Relaxed structures: R-3m KYS2(10-14) on R-3m KDyS2(10-14)

1 cell of KYS2(10-14) on 1 of KDyS2(10-14), with [1-210] along [1-210]; the film is strained by +0.0% and −0.2% in the plane and +0.3% along its normal. The learned potential PET-MAD placed the film on the substrate, for up to three pairs of terminations. DFT then relaxed up to 6 Å on each side of the interface, with the rest of the substrate held and the rest of the film rigid, and the same atoms of each slab alone.

The interface (7 Dy, 14 K, 28 S and 7 Y atoms), relaxed in r2SCAN+rVV10:
56
Lattice="4.0184 0 0 0 8.6279 0 0 0 51.84" pbc="T T F"
S 2.012 8.453 6.646
K 0.005 5.969 6.651
Dy 0 1.564 7.03
S 2.011 3.482 6.997
S 0.001 1.685 9.675
Dy 2.009 3.602 9.746
K 2.011 7.853 9.748
S 0 5.452 9.925
S 2.009 3.582 12.523
K 0 1.142 12.704
Dy 0 5.456 12.704
S 2.009 7.329 12.885
S 0 5.454 15.457
K 2.009 3.013 15.638
Dy 2.009 7.327 15.638
S 0 0.573 15.819
S 2.009 7.325 18.391
Dy 0 0.571 18.572
K 0 4.885 18.572
S 2.009 2.444 18.753
S 0.005 0.565 21.332
Dy 2.018 2.446 21.508
K 2.019 6.76 21.5
S 0.006 4.325 21.682
S 2.019 2.447 24.267
K 0.009 0.017 24.441
Dy 0.011 4.327 24.442
S 2.021 6.204 24.616
S 0.016 4.324 27.201
K 2.029 1.891 27.37
Y 2.027 6.204 27.376
S 0.018 8.083 27.55
S 2.03 6.204 30.135
K 0.024 3.775 30.313
Y 0.023 8.085 30.308
S 2.031 1.335 30.487
S 0.026 8.078 33.063
Y 2.034 1.33 33.245
K 2.034 5.644 33.245
S 0.024 3.212 33.429
S 2.035 1.328 36.009
Y 0.025 3.208 36.191
K 0.025 7.522 36.191
S 2.034 5.09 36.375
S 0.026 3.205 38.955
K 2.034 0.772 39.137
Y 2.034 5.085 39.137
S 0.024 6.967 39.321
S 2.035 5.09 41.915
K 0.027 2.69 42.092
Y 0.025 6.941 42.095
S 2.033 0.229 42.167
Y 2.033 0.353 44.811
S 0.027 7.061 44.845
S 0.026 2.093 45.193
K 2.039 4.575 45.194

The strained slab of R-3m KYS2(10-14) alone (7 K, 14 S and 7 Y atoms), relaxed in r2SCAN+rVV10:
28
Lattice="4.0184 0 0 0 8.6279 0 0 0 32" pbc="T T F"
K 2.036 1.842 6.997
S 0.026 4.334 6.997
S 0.026 7.986 7.346
Y 2.035 6.076 7.384
S 2.035 6.193 10.02
K 0.026 3.73 10.104
Y 0.025 8.106 10.102
S 2.035 1.328 10.273
S 0.026 8.078 12.872
Y 2.034 1.33 13.054
K 2.034 5.644 13.054
S 0.024 3.212 13.238
S 2.035 1.328 15.818
Y 0.025 3.208 16
K 0.025 7.522 16
S 2.034 5.09 16.184
S 0.026 3.205 18.764
K 2.034 0.772 18.946
Y 2.034 5.085 18.946
S 0.024 6.967 19.13
S 2.035 5.09 21.723
K 0.027 2.69 21.901
Y 0.025 6.941 21.904
S 2.033 0.229 21.976
Y 2.033 0.353 24.62
S 0.027 7.061 24.654
S 0.026 2.093 25.002
K 2.039 4.575 25.003
